Relaxed point defects in SbNaK4In2S4Te4 (P-42m)

Each is one defect in a periodic cell, named by the atoms that it adds and removes. Nearby atoms may have rearranged, and its site needn't be the most stable one. Unless it was free, the lattice is the bulk crystal's, which may come from another functional.

One S vacancy (In6K12Na3S11Sb3Te12, charge +2), loosely relaxed in r2SCAN+rVV10:
47
Lattice="0 8.2293 7.2586 8.2293 0 7.2586 8.2293 8.2293 -7.2586" pbc="T T T"
In 4.047 4.047 -3.549
Na 7.919 7.928 -3.226
Te 5.655 5.656 -1.935
Te 10.877 10.878 -1.843
Te 2.583 2.579 -1.659
S 9.562 6.924 -1.3
S 6.923 9.58 -1.298
In 4.188 4.187 -0.01
K 8.185 4.188 0.025
K 4.192 8.186 0.032
K 12.133 8.337 0.086
K 8.347 12.168 0.084
Sb 8.205 8.215 0.158
S 6.849 6.847 1.519
S 9.509 9.522 1.668
Te 5.614 2.593 1.776
Te 2.598 5.613 1.783
Te 13.985 10.831 1.813
Te 10.901 13.955 1.848
Te 10.727 5.579 1.949
Te 5.582 10.741 1.945
In 12.175 12.104 3.447
K 8.201 3.88 3.649
In 4.147 4.14 3.579
K 3.878 8.207 3.649
Na 8.053 8.073 3.681
K 11.969 8.181 3.736
K 8.204 11.978 3.729
Te 5.682 5.687 5.325
S 6.891 1.365 5.473
S 1.346 6.879 5.466
Te 10.921 10.899 5.538
S 9.635 6.976 5.761
S 6.975 9.646 5.764
Te 13.903 13.934 5.882
In 4.211 4.189 7.169
K 8.22 4.311 7.173
K 4.31 8.214 7.178
Sb 8.309 8.314 7.194
In 12.297 12.3 7.498
S 14.957 14.958 7.86
S 9.662 9.672 8.585
S 6.997 6.99 8.666
Na 8.335 8.337 10.685
K 8.225 4.494 11.002
K 4.492 8.244 11.011
Sb 8.388 8.384 14.161

One S vacancy (In6K12Na3S11Sb3Te12), relaxed in r2SCAN+rVV10:
47
Lattice="0 8.2293 7.2586 8.2293 0 7.2586 8.2293 8.2293 -7.2586" pbc="T T T"
S 7.028 6.999 -5.872
Na 7.959 7.966 -3.465
Te 5.63 5.639 -1.925
Te 2.586 2.589 -1.768
Te 10.847 10.832 -1.796
S 9.585 6.931 -1.395
S 6.938 9.59 -1.387
Sb 0.194 0.172 -0.073
In 4.153 4.155 -0.053
K 8.209 4.134 -0.03
K 4.132 8.209 -0.033
Sb 8.244 8.241 0.057
K 12.44 8.251 0.054
K 8.263 12.425 0.055
S 6.893 6.882 1.452
S 9.542 9.543 1.56
Te 5.557 2.562 1.763
Te 2.564 5.562 1.767
Te 10.758 5.581 1.856
Te 5.579 10.753 1.858
Te 13.932 10.883 1.851
Te 10.896 13.937 1.855
K 8.172 3.847 3.606
In 4.084 4.082 3.607
K 3.836 8.175 3.607
K 12.171 8.239 3.575
K 8.24 12.197 3.575
Na 8.116 8.136 3.654
In 12.406 12.399 3.662
Te 5.634 5.642 5.325
Te 10.852 10.85 5.403
S 6.871 1.304 5.649
S 1.296 6.844 5.635
Te 13.845 13.838 5.56
S 9.576 6.934 5.81
S 6.934 9.594 5.815
In 4.164 4.163 7.249
K 8.162 4.186 7.168
K 4.183 8.164 7.165
Sb 8.26 8.266 7.261
In 12.304 12.301 7.31
S 6.93 6.929 8.703
S 9.574 9.58 8.732
Na 8.232 8.233 10.872
In 12.297 12.297 10.878
K 8.24 4.404 11.028
K 4.425 8.238 11.029

One S vacancy (In6K12Na3S11Sb3Te12, charge +1, atomic moments summing to 0.6 μB), relaxed in r2SCAN+rVV10:
47
Lattice="0 8.2293 7.2586 8.2293 0 7.2586 8.2293 8.2293 -7.2586" pbc="T T T"
S 7.052 7.033 -5.924
Na 7.927 7.928 -3.378
Te 5.623 5.636 -1.91
Te 10.859 10.838 -1.795
Te 2.57 2.568 -1.728
S 9.58 6.916 -1.363
S 6.934 9.585 -1.359
K 8.208 4.147 -0.016
In 4.155 4.159 -0.027
K 4.148 8.213 -0.017
Sb 8.231 8.225 0.087
K 12.331 8.256 0.058
K 8.27 12.326 0.063
S 6.88 6.872 1.484
S 9.537 9.536 1.577
Te 5.574 2.568 1.786
Te 2.568 5.581 1.792
Te 13.925 10.865 1.844
Te 10.774 5.586 1.873
Te 5.587 10.776 1.875
Te 10.882 13.932 1.852
K 8.199 3.938 3.581
In 4.094 4.092 3.61
K 3.934 8.203 3.58
K 12.092 8.241 3.629
K 8.242 12.117 3.632
Na 8.121 8.135 3.665
In 12.394 12.384 3.657
Te 5.641 5.648 5.33
Te 10.862 10.861 5.427
S 6.841 1.321 5.596
S 1.308 6.823 5.588
Te 13.844 13.839 5.566
S 9.604 6.954 5.801
S 6.956 9.618 5.802
In 4.173 4.171 7.25
K 8.174 4.275 7.167
K 4.277 8.178 7.165
Sb 8.289 8.293 7.244
In 12.303 12.302 7.33
S 6.953 6.95 8.682
S 9.61 9.613 8.707
Na 8.261 8.259 10.766
In 12.293 12.295 10.908
K 8.207 4.344 11.004
K 4.37 8.208 11.003
Sb 8.307 8.299 14.262
